Relaxed crystal structures

Mg7FeSi4O16 (P-1), relaxed in r2SCAN+U:
{"group": "P-1", "cell": {"a": 4.771, "b": 5.98, "c": 10.219, "alpha": 89.87, "beta": 89.87, "gamma": 89.7}, "sites": [["Mg", "1a", 0, 0, 0], ["Mg", "1c", 0, 0.5, 0], ["Mg", "1f", 0.5, 0, 0.5], ["Mg", "2i", 0.0095, 0.7494, 0.2757], ["Mg", "2i", 0.493, 0.7506, 0.7784], ["Fe", "1h", 0.5, 0.5, 0.5], ["Si", "2i", 0.0721, 0.2463, 0.4035], ["Si", "2i", 0.4261, 0.2499, 0.9064], ["O", "2i", 0.2107, 0.2469, 0.5519], ["O", "2i", 0.2146, 0.4621, 0.3315], ["O", "2i", 0.2255, 0.029, 0.3367], ["O", "2i", 0.2348, 0.7502, 0.0909], ["O", "2i", 0.2676, 0.7542, 0.5954], ["O", "2i", 0.277, 0.0338, 0.8372], ["O", "2i", 0.2773, 0.249, 0.0531], ["O", "2i", 0.2779, 0.4679, 0.8376]]}

Mg14FeSnSi8O32 (P-1), relaxed in r2SCAN+U:
{"group": "P-1", "cell": {"a": 7.679, "b": 7.774, "c": 11.31, "alpha": 104.42, "beta": 105.74, "gamma": 103.1}, "sites": [["Mg", "1a", 0, 0, 0], ["Mg", "1e", 0.5, 0.5, 0], ["Mg", "2i", 0.0098, 0.2645, 0.781], ["Mg", "2i", 0.0168, 0.2643, 0.2749], ["Mg", "2i", 0.2498, 0.7504, 0.0004], ["Mg", "2i", 0.2508, 0.7613, 0.507], ["Mg", "2i", 0.4797, 0.2335, 0.7256], ["Mg", "2i", 0.4913, 0.2311, 0.2173], ["Fe", "1b", 0, 0, 0.5], ["Sn", "1h", 0.5, 0.5, 0.5], ["Si", "2i", 0.1298, 0.3937, 0.6008], ["Si", "2i", 0.2091, 0.4583, 0.0937], ["Si", "2i", 0.2908, 0.044, 0.9079], ["Si", "2i", 0.3608, 0.0905, 0.3953], ["O", "2i", 0.0005, 0.7531, 0.5488], ["O", "2i", 0.0282, 0.5486, 0.339], ["O", "2i", 0.0382, 0.2883, 0.0906], ["O", "2i", 0.0754, 0.0474, 0.8401], ["O", "2i", 0.1873, 0.932, 0.3998], ["O", "2i", 0.2086, 0.2534, 0.6719], ["O", "2i", 0.21, 0.4623, 0.9478], ["O", "2i", 0.2111, 0.6723, 0.1616], ["O", "2i", 0.2836, 0.2275, 0.3197], ["O", "2i", 0.2875, 0.83, 0.839], ["O", "2i", 0.29, 0.5764, 0.6089], ["O", "2i", 0.2905, 0.0376, 0.0531], ["O", "2i", 0.4255, 0.4566, 0.1638], ["O", "2i", 0.4622, 0.214, 0.9116], ["O", "2i", 0.4845, 0.962, 0.6714], ["O", "2i", 0.496, 0.7793, 0.4549]]}

Mg14HgFeSi8O32 (P-1), relaxed in r2SCAN+U:
{"group": "P-1", "cell": {"a": 7.667, "b": 7.735, "c": 11.301, "alpha": 104.68, "beta": 105.61, "gamma": 102.98}, "sites": [["Mg", "1a", 0, 0, 0], ["Mg", "1e", 0.5, 0.5, 0], ["Mg", "2i", 0.0092, 0.2657, 0.7813], ["Mg", "2i", 0.0197, 0.2664, 0.2744], ["Mg", "2i", 0.2492, 0.7427, 0.4951], ["Mg", "2i", 0.2501, 0.7496, 0.9997], ["Mg", "2i", 0.4837, 0.2345, 0.725], ["Mg", "2i", 0.4904, 0.2367, 0.2198], ["Hg", "1b", 0, 0, 0.5], ["Fe", "1h", 0.5, 0.5, 0.5], ["Si", "2i", 0.1386, 0.4023, 0.6023], ["Si", "2i", 0.209, 0.4568, 0.0924], ["Si", "2i", 0.2912, 0.0416, 0.9065], ["Si", "2i", 0.3689, 0.108, 0.4005], ["O", "2i", 0.0051, 0.731, 0.5479], ["O", "2i", 0.0155, 0.5404, 0.3317], ["O", "2i", 0.0378, 0.2867, 0.0892], ["O", "2i", 0.0743, 0.0427, 0.8368], ["O", "2i", 0.2078, 0.9268, 0.3937], ["O", "2i", 0.2093, 0.4615, 0.9469], ["O", "2i", 0.2116, 0.672, 0.1615], ["O", "2i", 0.2166, 0.2664, 0.6789], ["O", "2i", 0.2894, 0.8264, 0.8381], ["O", "2i", 0.2902, 0.0383, 0.0526], ["O", "2i", 0.2919, 0.2492, 0.3291], ["O", "2i", 0.3096, 0.565, 0.5984], ["O", "2i", 0.425, 0.4542, 0.1606], ["O", "2i", 0.4621, 0.2118, 0.9096], ["O", "2i", 0.4746, 0.9518, 0.6616], ["O", "2i", 0.4975, 0.7461, 0.4501]]}

Mg14FeSnSi8O32 (P-1), relaxed in r2SCANh:
{"group": "P-1", "cell": {"a": 7.656, "b": 7.754, "c": 11.28, "alpha": 104.42, "beta": 105.73, "gamma": 103.09}, "sites": [["Mg", "1a", 0, 0, 0], ["Mg", "1e", 0.5, 0.5, 0], ["Mg", "2i", 0.01, 0.2645, 0.781], ["Mg", "2i", 0.0168, 0.2641, 0.2748], ["Mg", "2i", 0.2498, 0.7505, 0.0004], ["Mg", "2i", 0.2508, 0.7619, 0.5075], ["Mg", "2i", 0.4796, 0.2334, 0.7255], ["Mg", "2i", 0.4912, 0.231, 0.2173], ["Fe", "1b", 0, 0, 0.5], ["Sn", "1h", 0.5, 0.5, 0.5], ["Si", "2i", 0.1297, 0.3938, 0.6008], ["Si", "2i", 0.209, 0.4583, 0.0938], ["Si", "2i", 0.2909, 0.044, 0.9079], ["Si", "2i", 0.3606, 0.0903, 0.3953], ["O", "2i", 0.0001, 0.7534, 0.5487], ["O", "2i", 0.0286, 0.5488, 0.3393], ["O", "2i", 0.0382, 0.2883, 0.0906], ["O", "2i", 0.0754, 0.0476, 0.8403], ["O", "2i", 0.1867, 0.9325, 0.4002], ["O", "2i", 0.2084, 0.2533, 0.6718], ["O", "2i", 0.21, 0.4623, 0.9479], ["O", "2i", 0.2109, 0.6723, 0.1616], ["O", "2i", 0.2837, 0.2275, 0.3199], ["O", "2i", 0.2875, 0.8301, 0.839], ["O", "2i", 0.2898, 0.5764, 0.6089], ["O", "2i", 0.2906, 0.0377, 0.053], ["O", "2i", 0.4255, 0.4566, 0.1638], ["O", "2i", 0.4622, 0.2141, 0.9116], ["O", "2i", 0.485, 0.9624, 0.6715], ["O", "2i", 0.4959, 0.7796, 0.4551]]}

Mg14HgFeSi8O32 (P-1), relaxed in r2SCANh:
{"group": "P-1", "cell": {"a": 7.645, "b": 7.714, "c": 11.271, "alpha": 104.7, "beta": 105.59, "gamma": 102.97}, "sites": [["Mg", "1a", 0, 0, 0], ["Mg", "1e", 0.5, 0.5, 0], ["Mg", "2i", 0.0092, 0.2658, 0.7812], ["Mg", "2i", 0.0198, 0.2665, 0.2745], ["Mg", "2i", 0.2491, 0.7421, 0.4947], ["Mg", "2i", 0.2501, 0.7496, 0.9996], ["Mg", "2i", 0.4837, 0.2346, 0.7251], ["Mg", "2i", 0.4902, 0.2367, 0.2199], ["Hg", "1b", 0, 0, 0.5], ["Fe", "1h", 0.5, 0.5, 0.5], ["Si", "2i", 0.1388, 0.4022, 0.6022], ["Si", "2i", 0.209, 0.4568, 0.0924], ["Si", "2i", 0.2912, 0.0416, 0.9064], ["Si", "2i", 0.369, 0.1082, 0.4007], ["O", "2i", 0.0053, 0.7311, 0.5478], ["O", "2i", 0.0151, 0.5402, 0.3316], ["O", "2i", 0.0378, 0.2866, 0.0892], ["O", "2i", 0.0744, 0.0426, 0.8367], ["O", "2i", 0.2077, 0.9272, 0.394], ["O", "2i", 0.2092, 0.4615, 0.9469], ["O", "2i", 0.2116, 0.6719, 0.1615], ["O", "2i", 0.2163, 0.2659, 0.6785], ["O", "2i", 0.2902, 0.0383, 0.0524], ["O", "2i", 0.2895, 0.8264, 0.8381], ["O", "2i", 0.2921, 0.2495, 0.3294], ["O", "2i", 0.3101, 0.5644, 0.598], ["O", "2i", 0.4249, 0.4541, 0.1605], ["O", "2i", 0.4621, 0.2118, 0.9095], ["O", "2i", 0.4744, 0.9517, 0.6613], ["O", "2i", 0.4976, 0.7457, 0.4501]]}

PbMg14FeSi8O32 (P-1), relaxed in r2SCAN+U:
{"group": "P-1", "cell": {"a": 7.684, "b": 7.793, "c": 11.312, "alpha": 104.3, "beta": 105.8, "gamma": 103.12}, "sites": [["Pb", "1a", 0, 0, 0], ["Mg", "1b", 0, 0, 0.5], ["Mg", "1h", 0.5, 0.5, 0.5], ["Mg", "2i", 0.0085, 0.2703, 0.2832], ["Mg", "2i", 0.0208, 0.2672, 0.7743], ["Mg", "2i", 0.2488, 0.7361, 0.9914], ["Mg", "2i", 0.2503, 0.7495, 0.4996], ["Mg", "2i", 0.484, 0.2371, 0.2255], ["Mg", "2i", 0.4902, 0.2351, 0.7185], ["Fe", "1e", 0.5, 0.5, 0], ["Si", "2i", 0.14, 0.4122, 0.1057], ["Si", "2i", 0.209, 0.4554, 0.5916], ["Si", "2i", 0.2909, 0.0417, 0.406], ["Si", "2i", 0.3717, 0.1053, 0.8986], ["O", "2i", 0.0037, 0.7141, 0.0445], ["O", "2i", 0.0149, 0.5374, 0.8271], ["O", "2i", 0.0377, 0.2856, 0.5879], ["O", "2i", 0.0748, 0.0435, 0.3353], ["O", "2i", 0.2094, 0.4627, 0.4468], ["O", "2i", 0.2128, 0.6688, 0.6607], ["O", "2i", 0.2135, 0.9212, 0.8893], ["O", "2i", 0.2194, 0.2774, 0.1824], ["O", "2i", 0.2889, 0.8281, 0.3385], ["O", "2i", 0.2897, 0.0374, 0.5519], ["O", "2i", 0.2913, 0.2448, 0.8273], ["O", "2i", 0.3142, 0.5693, 0.1008], ["O", "2i", 0.424, 0.4512, 0.6592], ["O", "2i", 0.4619, 0.2115, 0.4094], ["O", "2i", 0.4689, 0.9509, 0.1603], ["O", "2i", 0.4995, 0.253, 0.0484]]}

Mg14CdFeSi8O32 (P-1), relaxed in r2SCAN+U:
{"group": "P-1", "cell": {"a": 7.66, "b": 7.718, "c": 11.284, "alpha": 104.84, "beta": 105.51, "gamma": 102.97}, "sites": [["Mg", "1a", 0, 0, 0], ["Mg", "1e", 0.5, 0.5, 0], ["Mg", "2i", 0.0091, 0.2643, 0.7803], ["Mg", "2i", 0.0191, 0.267, 0.275], ["Mg", "2i", 0.2495, 0.7436, 0.4961], ["Mg", "2i", 0.2501, 0.7497, 0.9997], ["Mg", "2i", 0.4833, 0.2343, 0.7248], ["Mg", "2i", 0.4902, 0.2375, 0.2205], ["Cd", "1b", 0, 0, 0.5], ["Fe", "1h", 0.5, 0.5, 0.5], ["Si", "2i", 0.1372, 0.3979, 0.6001], ["Si", "2i", 0.209, 0.4574, 0.0928], ["Si", "2i", 0.2912, 0.0415, 0.9064], ["Si", "2i", 0.3678, 0.1088, 0.4016], ["O", "2i", 0.0074, 0.7378, 0.5494], ["O", "2i", 0.0151, 0.542, 0.3325], ["O", "2i", 0.0379, 0.287, 0.0897], ["O", "2i", 0.0742, 0.0423, 0.8367], ["O", "2i", 0.2043, 0.9318, 0.398], ["O", "2i", 0.2094, 0.461, 0.9468], ["O", "2i", 0.2112, 0.6732, 0.1619], ["O", "2i", 0.2127, 0.2578, 0.674], ["O", "2i", 0.2902, 0.0389, 0.0528], ["O", "2i", 0.2899, 0.8258, 0.838], ["O", "2i", 0.292, 0.2506, 0.33], ["O", "2i", 0.3081, 0.5626, 0.5975], ["O", "2i", 0.4255, 0.4558, 0.1613], ["O", "2i", 0.4621, 0.212, 0.9094], ["O", "2i", 0.4772, 0.9526, 0.6621], ["O", "2i", 0.4953, 0.7454, 0.4493]]}

Mg14ZnFeSi8O32 (P-1), relaxed in r2SCAN+U:
{"group": "P-1", "cell": {"a": 7.635, "b": 7.653, "c": 11.264, "alpha": 105.24, "beta": 105.27, "gamma": 102.88}, "sites": [["Mg", "1a", 0, 0, 0], ["Mg", "1e", 0.5, 0.5, 0], ["Mg", "2i", 0.0095, 0.2594, 0.7778], ["Mg", "2i", 0.0174, 0.2667, 0.2759], ["Mg", "2i", 0.2498, 0.7497, 0.9998], ["Mg", "2i", 0.2506, 0.7501, 0.4997], ["Mg", "2i", 0.4821, 0.2319, 0.7242], ["Mg", "2i", 0.49, 0.2394, 0.2221], ["Zn", "1b", 0, 0, 0.5], ["Fe", "1h", 0.5, 0.5, 0.5], ["Si", "2i", 0.1343, 0.3858, 0.5952], ["Si", "2i", 0.2089, 0.4589, 0.0937], ["Si", "2i", 0.2914, 0.0412, 0.9066], ["Si", "2i", 0.3641, 0.1109, 0.4038], ["O", "2i", 0.0109, 0.7599, 0.5528], ["O", "2i", 0.0156, 0.5458, 0.3372], ["O", "2i", 0.0378, 0.288, 0.0912], ["O", "2i", 0.0739, 0.0414, 0.8378], ["O", "2i", 0.1961, 0.9406, 0.405], ["O", "2i", 0.2056, 0.2405, 0.6664], ["O", "2i", 0.2093, 0.4596, 0.9468], ["O", "2i", 0.2098, 0.6765, 0.1627], ["O", "2i", 0.2903, 0.8236, 0.8372], ["O", "2i", 0.2908, 0.0399, 0.0533], ["O", "2i", 0.2916, 0.2546, 0.3319], ["O", "2i", 0.3031, 0.5561, 0.5943], ["O", "2i", 0.4267, 0.459, 0.1628], ["O", "2i", 0.4624, 0.2122, 0.9091], ["O", "2i", 0.4837, 0.9535, 0.6633], ["O", "2i", 0.4921, 0.745, 0.4477]]}

CaMg14FeSi8O32 (P-1), relaxed in r2SCAN+U:
{"group": "P-1", "cell": {"a": 7.666, "b": 7.73, "c": 11.277, "alpha": 104.74, "beta": 105.58, "gamma": 103.02}, "sites": [["Ca", "1a", 0, 0, 0], ["Mg", "1b", 0, 0, 0.5], ["Mg", "1h", 0.5, 0.5, 0.5], ["Mg", "2i", 0.0087, 0.2656, 0.2805], ["Mg", "2i", 0.0193, 0.2672, 0.7755], ["Mg", "2i", 0.2494, 0.7407, 0.9945], ["Mg", "2i", 0.2501, 0.7497, 0.4996], ["Mg", "2i", 0.483, 0.2355, 0.225], ["Mg", "2i", 0.4903, 0.2372, 0.7204], ["Fe", "1e", 0.5, 0.5, 0], ["Si", "2i", 0.1372, 0.3997, 0.1007], ["Si", "2i", 0.2089, 0.4571, 0.5926], ["Si", "2i", 0.2912, 0.0415, 0.4062], ["Si", "2i", 0.3686, 0.1076, 0.9012], ["O", "2i", 0.0076, 0.7359, 0.0481], ["O", "2i", 0.0145, 0.5408, 0.8312], ["O", "2i", 0.0379, 0.2867, 0.5894], ["O", "2i", 0.0744, 0.0422, 0.3358], ["O", "2i", 0.2051, 0.932, 0.8983], ["O", "2i", 0.2094, 0.4612, 0.4467], ["O", "2i", 0.2114, 0.6725, 0.6617], ["O", "2i", 0.2115, 0.2583, 0.1733], ["O", "2i", 0.2899, 0.0388, 0.5526], ["O", "2i", 0.29, 0.8263, 0.3381], ["O", "2i", 0.2922, 0.2493, 0.8296], ["O", "2i", 0.3088, 0.5631, 0.0979], ["O", "2i", 0.4254, 0.4554, 0.6612], ["O", "2i", 0.4621, 0.2121, 0.4094], ["O", "2i", 0.4758, 0.9528, 0.1617], ["O", "2i", 0.4953, 0.7452, 0.9495]]}

SrMg14FeSi8O32 (P-1), relaxed in r2SCAN+U:
{"group": "P-1", "cell": {"a": 7.68, "b": 7.783, "c": 11.294, "alpha": 104.37, "beta": 105.75, "gamma": 103.12}, "sites": [["Sr", "1a", 0, 0, 0], ["Mg", "1b", 0, 0, 0.5], ["Mg", "1h", 0.5, 0.5, 0.5], ["Mg", "2i", 0.0084, 0.2698, 0.2824], ["Mg", "2i", 0.0205, 0.2673, 0.7751], ["Mg", "2i", 0.2489, 0.7351, 0.991], ["Mg", "2i", 0.2503, 0.7496, 0.4995], ["Mg", "2i", 0.4837, 0.2382, 0.2258], ["Mg", "2i", 0.4902, 0.2356, 0.7191], ["Fe", "1e", 0.5, 0.5, 0], ["Si", "2i", 0.1391, 0.4093, 0.1046], ["Si", "2i", 0.2088, 0.4556, 0.5918], ["Si", "2i", 0.2911, 0.0416, 0.4059], ["Si", "2i", 0.3714, 0.1049, 0.8992], ["O", "2i", 0.0053, 0.72, 0.0448], ["O", "2i", 0.0145, 0.5373, 0.8275], ["O", "2i", 0.0376, 0.2856, 0.5881], ["O", "2i", 0.0749, 0.0428, 0.3343], ["O", "2i", 0.2094, 0.4623, 0.4467], ["O", "2i", 0.2114, 0.9244, 0.8923], ["O", "2i", 0.2124, 0.6694, 0.6609], ["O", "2i", 0.2165, 0.2722, 0.1795], ["O", "2i", 0.2893, 0.0379, 0.5519], ["O", "2i", 0.2896, 0.8278, 0.3386], ["O", "2i", 0.2919, 0.245, 0.8276], ["O", "2i", 0.313, 0.5677, 0.1], ["O", "2i", 0.4243, 0.4523, 0.6599], ["O", "2i", 0.4621, 0.2118, 0.4095], ["O", "2i", 0.4695, 0.9518, 0.1604], ["O", "2i", 0.4992, 0.7464, 0.9511]]}
